Relaxed structures from a DFT study of the Si vacancy on Mo/Si-terminated A15 Mo3Si(211)

They can include metastable forms and reference structures, such as a clean host or a free molecule. Learned potentials proposed many of the starting structures, and made any amorphous part.

A slab (Mo60Si19), relaxed in r2SCAN with the first 32 atoms held:
79
Lattice="6.9069 -8.4592 0 6.9069 8.4592 0 0 0 24" pbc="T T F"
Mo 4.317 -3.525 6.5
Mo 2.59 0.705 6.5
Mo 9.497 0.705 6.5
Mo 4.317 4.934 6.5
Si 6.907 -7.049 6.998
Mo 8.634 -4.934 6.998
Si 6.907 -2.82 6.998
Mo 5.18 -0.705 6.998
Mo 12.087 -0.705 6.998
Si 6.907 1.41 6.998
Mo 8.634 3.525 6.998
Si 6.907 5.639 6.998
Mo 2.59 -2.115 7.497
Mo 9.497 -2.115 7.497
Mo 4.317 2.115 7.497
Mo 11.224 2.115 7.497
Mo 6.044 -4.934 8.494
Mo 0.863 -0.705 8.494
Mo 7.77 -0.705 8.494
Mo 6.043 3.525 8.494
Si 3.453 -4.23 8.992
Mo 5.18 -2.115 8.992
Si 3.454 0 8.992
Si 10.36 0 8.992
Mo 1.727 2.115 8.992
Mo 8.634 2.115 8.992
Si 3.454 4.23 8.992
Mo 5.18 6.344 8.992
Mo 7.77 -3.525 9.491
Mo 6.043 0.705 9.491
Mo 12.95 0.705 9.491
Mo 7.77 4.934 9.491
Mo 2.589 -2.099 10.47
Mo 9.491 -2.1 10.479
Mo 4.313 2.139 10.47
Mo 11.23 2.125 10.473
Si 6.92 -5.633 10.984
Mo 5.171 -3.569 11.014
Si 6.894 -1.45 10.984
Mo 1.738 0.687 10.994
Mo 8.636 0.686 10.979
Si 6.924 2.817 10.978
Mo 5.173 4.917 10.987
Si 6.894 7.042 10.979
Mo 9.484 -4.922 11.504
Mo 4.323 -0.702 11.489
Mo 11.231 -0.704 11.498
Mo 9.503 3.525 11.503
Mo 6.093 0.723 12.443
Mo 7.73 4.946 12.449
Mo 13.015 0.716 12.455
Mo 7.718 -3.535 12.568
Si 3.433 -2.808 12.934
Si 10.355 -2.818 12.946
Si 3.475 1.415 12.937
Si 10.382 1.418 12.917
Mo 1.684 -0.769 13.008
Mo 8.587 -0.752 12.988
Mo 5.23 3.463 12.996
Mo 5.258 -4.989 13.071
Mo 7.85 -6.337 13.459
Mo 5.955 -2.072 13.45
Mo 7.841 2.109 13.487
Mo 5.98 6.348 13.489
Mo 9.691 -4.845 14.431
Mo 4.172 -0.587 14.449
Mo 11.076 -0.602 14.435
Mo 9.647 3.639 14.443
Mo 8.702 -2.154 14.903
Si 6.809 -0.076 14.941
Si 13.757 -0.043 14.935
Mo 5.153 2.024 14.948
Si 7.007 4.181 14.917
Mo 1.816 -2.211 14.953
Mo 11.94 1.895 14.962
Mo 4.436 -3.411 15.225
Mo 9.292 0.816 15.232
Mo 2.43 0.873 15.248
Mo 4.505 5.011 15.249

A slab (Mo60Si19), relaxed in r2SCAN with the first 32 atoms held:
79
Lattice="6.9069 -8.4592 0 6.9069 8.4592 0 0 0 24" pbc="T T F"
Mo 4.317 -3.525 6.5
Mo 2.59 0.705 6.5
Mo 9.497 0.705 6.5
Mo 4.317 4.934 6.5
Si 6.907 -7.049 6.998
Mo 8.634 -4.934 6.998
Si 6.907 -2.82 6.998
Mo 5.18 -0.705 6.998
Mo 12.087 -0.705 6.998
Si 6.907 1.41 6.998
Mo 8.634 3.525 6.998
Si 6.907 5.639 6.998
Mo 2.59 -2.115 7.497
Mo 9.497 -2.115 7.497
Mo 4.317 2.115 7.497
Mo 11.224 2.115 7.497
Mo 6.044 -4.934 8.494
Mo 0.863 -0.705 8.494
Mo 7.77 -0.705 8.494
Mo 6.043 3.525 8.494
Si 3.453 -4.23 8.992
Mo 5.18 -2.115 8.992
Si 3.454 0 8.992
Si 10.36 0 8.992
Mo 1.727 2.115 8.992
Mo 8.634 2.115 8.992
Si 3.454 4.23 8.992
Mo 5.18 6.344 8.992
Mo 7.77 -3.525 9.491
Mo 6.043 0.705 9.491
Mo 12.95 0.705 9.491
Mo 7.77 4.934 9.491
Mo 2.584 -2.105 10.476
Mo 9.493 -2.106 10.468
Mo 4.313 2.12 10.478
Mo 11.229 2.128 10.465
Si 6.931 -5.651 10.982
Mo 5.178 -3.552 11.004
Si 6.882 -1.424 10.983
Mo 1.742 0.683 11.014
Mo 8.642 0.683 10.996
Si 6.924 2.811 10.974
Mo 5.171 4.921 10.979
Si 6.907 7.063 11.001
Mo 9.484 -4.921 11.494
Mo 4.298 -0.685 11.48
Mo 11.224 -0.702 11.49
Mo 9.498 3.515 11.494
Mo 7.713 -3.533 12.486
Mo 6.073 0.725 12.455
Mo 13 0.737 12.465
Mo 7.737 4.941 12.454
Si 3.454 -2.818 12.943
Si 10.347 -2.801 12.924
Si 10.388 1.399 12.949
Mo 5.218 -5.004 13.019
Mo 8.576 -0.781 12.993
Si 3.429 1.424 13.003
Mo 5.234 3.472 12.971
Mo 1.713 -0.769 13.072
Mo 7.84 -6.309 13.522
Mo 5.919 -2.05 13.506
Mo 7.84 2.104 13.489
Mo 5.985 6.349 13.466
Mo 9.664 -4.787 14.419
Mo 4.2 -0.541 14.422
Mo 9.663 3.597 14.432
Mo 11.059 -0.614 14.458
Si 13.709 -0.047 14.848
Mo 8.591 -2.255 14.947
Si 6.846 -0.055 14.938
Mo 5.168 2.001 14.873
Si 6.972 4.167 14.901
Mo 8.763 6.129 14.916
Mo 12.079 1.984 14.998
Mo 6.883 -4.32 15.084
Mo 4.487 5.062 15.236
Mo 4.524 -3.382 15.305
Mo 9.318 0.819 15.252

A slab (Mo60Si19), relaxed in r2SCAN with the first 32 atoms held:
79
Lattice="6.9069 -8.4592 0 6.9069 8.4592 0 0 0 24" pbc="T T F"
Mo 4.317 -3.525 6.5
Mo 2.59 0.705 6.5
Mo 9.497 0.705 6.5
Mo 4.317 4.934 6.5
Si 6.907 -7.049 6.998
Mo 8.634 -4.934 6.998
Si 6.907 -2.82 6.998
Mo 5.18 -0.705 6.998
Mo 12.087 -0.705 6.998
Si 6.907 1.41 6.998
Mo 8.634 3.525 6.998
Si 6.907 5.639 6.998
Mo 2.59 -2.115 7.497
Mo 9.497 -2.115 7.497
Mo 4.317 2.115 7.497
Mo 11.224 2.115 7.497
Mo 6.044 -4.934 8.494
Mo 0.863 -0.705 8.494
Mo 7.77 -0.705 8.494
Mo 6.043 3.525 8.494
Si 3.453 -4.23 8.992
Mo 5.18 -2.115 8.992
Si 3.454 0 8.992
Si 10.36 0 8.992
Mo 1.727 2.115 8.992
Mo 8.634 2.115 8.992
Si 3.454 4.23 8.992
Mo 5.18 6.344 8.992
Mo 7.77 -3.525 9.491
Mo 6.043 0.705 9.491
Mo 12.95 0.705 9.491
Mo 7.77 4.934 9.491
Mo 2.584 -2.099 10.475
Mo 9.501 -2.116 10.487
Mo 4.322 2.127 10.476
Mo 11.225 2.126 10.462
Si 6.915 -5.642 10.978
Mo 5.164 -3.539 10.995
Si 6.89 -1.424 10.973
Mo 1.718 0.682 10.995
Mo 8.642 0.68 10.994
Si 6.905 2.827 10.991
Mo 5.158 4.916 11.013
Si 6.875 7.045 10.982
Mo 9.498 -4.916 11.479
Mo 4.306 -0.702 11.492
Mo 11.228 -0.701 11.5
Mo 9.494 3.531 11.48
Mo 7.729 4.951 12.442
Mo 7.716 -3.521 12.476
Mo 6.082 0.721 12.453
Mo 12.994 0.725 12.484
Si 3.463 1.415 12.934
Si 10.385 1.425 12.926
Mo 5.202 -5 12.999
Si 3.431 -2.809 12.958
Si 10.379 -2.81 13.033
Mo 1.664 -0.759 13.02
Mo 8.578 -0.769 12.983
Mo 5.206 3.474 13.07
Mo 7.876 -6.284 13.483
Mo 5.954 -2.089 13.488
Mo 7.849 2.124 13.457
Mo 6.007 6.366 13.491
Mo 9.662 -4.849 14.41
Mo 11.084 -0.545 14.423
Mo 9.673 3.607 14.44
Mo 4.169 -0.557 14.464
Si 7.044 4.202 14.835
Mo 8.533 -2.317 14.889
Si 6.858 -0.051 14.916
Mo 5.146 1.939 14.922
Mo 1.835 -2.216 14.962
Si 13.732 -0.079 14.97
Mo 12.145 2.021 14.981
Mo 6.924 -4.333 15.102
Mo 9.329 0.814 15.22
Mo 4.512 -3.342 15.29
Mo 2.382 0.839 15.265
